Relaxed structures from a DFT study of one W atom on free-standing graphene with a four-atom hole (one C and its three neighbours)

They can include metastable forms and reference structures, such as a clean host or a free molecule. Learned potentials proposed many of the starting structures, and made any amorphous part.

A slab (C68W, net moment 2 μB), relaxed in r2SCAN+rVV10:
69
Lattice="14.7285 0 0 -7.3642 12.7552 0 0 0 14" pbc="T T F"
C 2.119 1.221 6.147
C 12.576 1.241 6.057
C 4.808 1.392 6.146
C 7.355 1.415 6.146
C 9.902 1.396 6.127
C 3.506 2.026 6.145
C 11.186 2.044 6.074
C 0.914 2.103 6.13
C 6.09 2.11 6.137
C 8.629 2.11 6.122
C 3.608 3.472 6.146
C 6.115 3.533 6.125
C 8.607 3.533 6.108
C 11.105 3.481 6.127
C 4.873 4.223 6.136
C 9.85 4.226 6.122
C 7.361 4.253 6.116
C 4.905 5.671 6.144
C 7.361 5.692 6.125
C 9.816 5.676 6.146
C 6.143 6.422 6.136
C 8.581 6.424 6.137
C 6.161 7.893 6.145
C 8.561 7.894 6.146
C 7.362 8.705 6.144
C 7.365 10.308 6.146
C 5.999 10.911 6.129
C 7.357 -0.001 6.176
C 1.171 3.506 6.178
C -2.406 4.212 6.21
C 2.412 4.213 6.169
C -0.006 4.291 6.235
C -2.447 5.653 6.206
C -0.005 5.691 6.224
C 2.443 5.653 6.183
C -3.685 6.383 6.176
C -1.235 6.383 6.226
C 1.226 6.383 6.205
C 3.676 6.38 6.17
C -3.702 7.815 6.182
C -1.239 7.8 6.22
C 1.223 7.796 6.211
C 3.689 7.812 6.183
C -2.463 8.504 6.203
C -0.009 8.508 6.222
C 2.449 8.501 6.205
C -4.931 8.565 6.164
C 4.921 8.558 6.169
C -2.455 9.92 6.196
C -0.011 9.926 6.221
C 2.432 9.913 6.225
C -4.925 9.998 6.167
C 4.912 9.987 6.178
C -3.663 10.617 6.178
C -1.233 10.635 6.204
C 1.218 10.632 6.227
C 3.645 10.613 6.235
C -6.01 10.935 6.153
C -3.757 12.02 6.167
C 1.244 12.047 6.207
C -1.255 12.052 6.182
C -5.111 12.491 6.153
C -2.52 12.742 6.165
C 2.512 12.732 6.211
C -0.83 2.071 6.305
C -1.161 3.527 6.281
C 3.728 11.996 6.281
C 5.155 12.437 6.304
W 13.298 0.825 7.943

A slab (C68W, net moment 3 μB), relaxed in r2SCAN+rVV10:
69
Lattice="14.7285 0 0 -7.3642 12.7552 0 0 0 14" pbc="T T F"
C 4.913 0.026 0.023
C 2.479 0.14 0.034
W 0.419 0.225 0.025
C 12.372 1.217 0.015
C 4.993 1.45 0.022
C 7.41 1.414 0.015
C 9.854 1.365 0.013
C 2.636 1.523 0.034
C 13.601 1.913 0.019
C 11.111 2.002 0.013
C 1.364 2.076 0.034
C 6.205 2.147 0.017
C 8.635 2.11 0.013
C 3.822 2.208 0.025
C -1.185 3.374 0.02
C 1.259 3.488 0.028
C 8.627 3.536 0.012
C 11.089 3.452 0.014
C 3.749 3.6 0.023
C 6.186 3.573 0.015
C 0.012 4.164 0.024
C 2.478 4.242 0.025
C 9.855 4.222 0.013
C 12.31 4.153 0.017
C 4.962 4.303 0.018
C 7.403 4.276 0.013
C -2.463 5.609 0.017
C -0.02 5.596 0.022
C 2.45 5.655 0.022
C 4.928 5.712 0.017
C 7.373 5.706 0.013
C 9.817 5.669 0.013
C -1.251 6.329 0.019
C 1.198 6.33 0.022
C 3.674 6.381 0.019
C 6.144 6.426 0.015
C 8.583 6.428 0.013
C 11.033 6.371 0.016
C -3.738 7.819 0.017
C -1.277 7.765 0.019
C 1.174 7.75 0.02
C 3.645 7.793 0.018
C 6.109 7.854 0.016
C 8.534 7.881 0.015
C -2.507 8.508 0.019
C -0.055 8.472 0.02
C 2.393 8.459 0.019
C 4.865 8.523 0.017
C 7.289 8.625 0.016
C 9.753 8.586 0.017
C -2.525 9.94 0.021
C -0.065 9.897 0.019
C 2.368 9.871 0.018
C 4.82 9.943 0.018
C -5.031 10.042 0.021
C 7.237 10.11 0.018
C -1.283 10.628 0.02
C 1.157 10.599 0.018
C 3.565 10.562 0.017
C -3.751 10.684 0.023
C 5.921 10.803 0.017
C 8.46 10.827 0.021
C 1.207 12.018 0.016
C 3.656 11.96 0.016
C -3.713 12.101 0.027
C -1.242 12.051 0.02
C 4.948 12.485 0.015
C -0.002 12.748 0.017
C 2.447 12.709 0.015

A slab (C68W), relaxed in r2SCAN+rVV10:
69
Lattice="14.7285 0 0 -7.3642 12.7552 0 0 0 14" pbc="T T F"
C 9.806 0.033 7.015
C 12.236 0.149 7.019
W 14.318 0.236 6.987
C 2.352 1.224 6.967
C 4.868 1.369 6.977
C 7.309 1.419 6.998
C 9.725 1.453 7.023
C 12.082 1.527 7.033
C 1.124 1.921 6.971
C 3.611 2.009 6.969
C 6.084 2.114 6.984
C 13.352 2.082 7.018
C 8.512 2.152 7.01
C 10.895 2.212 7.033
C 1.178 3.381 6.976
C -1.271 3.489 7.008
C 3.631 3.458 6.967
C 6.092 3.539 6.98
C 8.532 3.576 7.004
C 10.967 3.605 7.022
C -0.021 4.168 6.989
C 2.41 4.159 6.969
C 4.864 4.226 6.97
C 12.238 4.246 7.013
C 7.315 4.279 6.987
C 9.756 4.306 7.009
C 0.01 5.6 6.987
C 2.453 5.613 6.971
C -2.46 5.658 7.001
C 4.903 5.672 6.967
C 7.344 5.709 6.979
C 9.789 5.714 6.996
C -1.209 6.334 6.994
C 1.241 6.333 6.979
C -3.684 6.384 6.996
C 3.686 6.375 6.968
C 6.135 6.428 6.969
C 8.575 6.428 6.983
C -3.655 7.797 6.988
C -1.184 7.753 6.99
C 1.269 7.77 6.982
C 3.729 7.823 6.972
C 6.184 7.881 6.967
C 8.611 7.854 6.976
C -4.875 8.524 6.98
C -2.403 8.463 6.989
C 0.046 8.476 6.988
C 2.499 8.512 6.98
C 4.966 8.587 6.97
C 7.43 8.622 6.968
C -4.832 9.945 6.975
C -2.378 9.875 6.986
C 0.057 9.903 6.991
C 2.519 9.945 6.988
C 5.024 10.043 6.976
C 7.479 10.105 6.967
C -3.575 10.567 6.979
C -1.167 10.604 6.99
C 1.274 10.634 6.995
C 3.744 10.688 6.99
C -5.934 10.799 6.968
C 6.262 10.82 6.972
C -3.665 11.966 6.976
C -1.216 12.021 6.989
C 1.234 12.056 7.003
C 3.706 12.11 7.01
C -4.956 12.493 6.968
C -2.457 12.714 6.981
C -0.007 12.752 6.998

A slab (C68W), relaxed in r2SCAN+rVV10:
69
Lattice="14.7285 0 0 -7.3642 12.7552 0 0 0 14" pbc="T T F"
C 2.21 0.01 0.002
C 4.796 0.01 0.001
C 7.356 0.009 0.001
C 9.914 0.013 0.001
C 12.5 0.014 0.002
C 2.219 1.427 0.002
C 4.798 1.419 0.001
C 7.355 1.414 0
C 9.911 1.42 0.001
C 12.488 1.427 0.002
C 3.531 2.125 0.001
C 6.081 2.102 0
C 8.628 2.104 0
C 11.178 2.126 0.001
C -0.982 2.222 0.002
C 0.961 2.22 0.002
C 3.608 3.533 0.001
C 6.101 3.511 0
C 8.607 3.51 0.001
C 11.101 3.534 0.001
C -1.174 3.604 0.002
C 1.156 3.604 0.002
C 4.863 4.216 0
C 7.354 4.2 0
C 9.846 4.216 0.001
C -2.427 4.276 0.002
C 2.408 4.275 0.001
C -0.009 4.381 0.002
C 4.873 5.625 0
C 7.354 5.606 0.001
C 9.837 5.626 0.002
C -2.448 5.696 0.002
C 2.43 5.697 0.001
C -0.008 5.763 0.002
C 6.11 6.301 0
C 8.599 6.303 0.001
C -1.245 6.448 0.002
C 1.227 6.448 0.001
C 3.667 6.377 0
C 11.044 6.377 0.002
C 6.113 7.703 0.001
C 8.597 7.701 0.002
C -3.701 7.8 0.003
C 3.684 7.801 0
C -1.248 7.858 0.002
C 1.232 7.858 0.001
C 7.355 8.336 0.001
C -2.49 8.547 0.002
C 2.473 8.547 0.001
C 4.922 8.483 0
C 9.789 8.482 0.002
C -0.008 8.562 0.002
C 7.355 9.705 0.002
C -4.981 9.915 0.003
C 4.965 9.915 0
C -2.515 9.967 0.002
C -0.008 9.974 0.001
C 2.5 9.969 0.001
C 6.24 10.53 0.001
C 8.474 10.533 0.003
C -3.772 10.657 0.003
C -1.266 10.667 0.002
C 1.249 10.669 0.001
C 3.756 10.658 0.001
C -3.856 12.085 0.002
C -1.285 12.078 0.001
C 1.267 12.078 0.001
C 3.841 12.089 0.001
W 7.371 12.275 0.002
